Relaxed surfaces of CdTe (P-3m1)

Miller indices refer to the conventional cell with roughly a = 4.7 Å, c = 7.1 Å. A slab's termination, or an adsorbate's site, needn't be the most stable one. Unless it was free, the lattice is the bulk crystal's, which may come from another functional.

A (0001) slab (4 Cd and 4 Te atoms), relaxed in r2SCAN+rVV10:
8
Lattice="4.6233 0 0 -2.3116 4.0039 0 0 0 25.6002" pbc="T T F"
Te 0 2.669 7.191
Cd 2.312 1.335 8.146
Cd 0 2.669 10.2
Te 2.312 1.335 11.152
Te 0 2.669 14.448
Cd 2.312 1.335 15.4
Cd 0 2.669 17.454
Te 2.312 1.335 18.409

A (10-10) slab (8 Cd and 8 Te atoms), relaxed in r2SCAN+rVV10:
16
Lattice="4.6233 0 0 0 7.2664 0 0 0 27.7262" pbc="T T F"
Te 2.312 5.367 6.818
Cd 2.312 0.613 7.792
Cd 0 4.878 8.338
Te 0 1.975 8.495
Te 0 5.394 11.138
Cd 0 1.036 11.157
Te 2.312 1.967 12.516
Cd 2.312 6.193 12.545
Cd 2.312 1.073 15.181
Te 2.312 5.299 15.21
Te 0 1.872 16.588
Cd 0 6.23 16.569
Te 0 5.291 19.231
Cd 0 2.388 19.388
Cd 2.312 6.653 19.934
Te 2.312 1.899 20.909

A (01-13) slab (14 Cd and 14 Te atoms), relaxed in r2SCAN+rVV10:
28
Lattice="4.6233 0 0 -2.3116 14.0385 0 0 0 29.5067" pbc="T T F"
Te 0 3.343 6.996
Cd 2.312 2.115 7.948
Cd 0 4.923 9.276
Te 2.312 6.641 9.255
Te 0 13.993 9.661
Cd 0 0.978 10.828
Te 0 10.116 11.237
Cd 2.312 8.454 11.38
Cd 2.312 5.17 11.813
Te 0 3.577 11.927
Cd 0 11.989 13.293
Te 2.312 13.57 13.553
Cd 0 8.543 13.771
Te 2.312 6.963 14.033
Te 2.312 2.979 15.474
Cd 0 1.399 15.736
Te 0 10.411 15.954
Cd 2.312 11.992 16.214
Te 0 6.365 17.579
Cd 2.312 4.772 17.693
Cd 2.312 1.488 18.126
Te 2.312 13.865 18.27
Cd 0 8.964 18.678
Te 2.312 9.987 19.846
Cd 0 5.019 20.23
Te 2.312 3.301 20.252
Cd 2.312 7.827 21.558
Te 0 6.599 22.511

A (01-12) slab (12 Cd and 12 Te atoms), relaxed in r2SCAN+rVV10:
24
Lattice="4.6233 0 0 0 10.8131 0 0 0 30.2652" pbc="T T F"
Te 0 3.38 7.179
Cd 2.312 1.972 7.863
Te 2.312 10.313 9.07
Cd 0 4.485 9.71
Te 2.312 6.176 10.056
Cd 0 0.213 10.442
Te 0 2.576 12.037
Cd 2.312 4.161 12.188
Cd 2.312 7.487 12.528
Te 0 9.116 12.821
Te 2.312 5.509 14.739
Cd 0 10.779 15.065
Cd 0 7.012 15.2
Te 2.312 1.468 15.526
Te 0 8.675 17.444
Cd 2.312 10.304 17.737
Cd 2.312 2.816 18.077
Te 0 4.401 18.228
Cd 0 6.764 19.824
Te 2.312 0.801 20.209
Cd 0 2.492 20.555
Te 2.312 7.478 21.195
Cd 2.312 5.006 22.402
Te 0 3.598 23.087
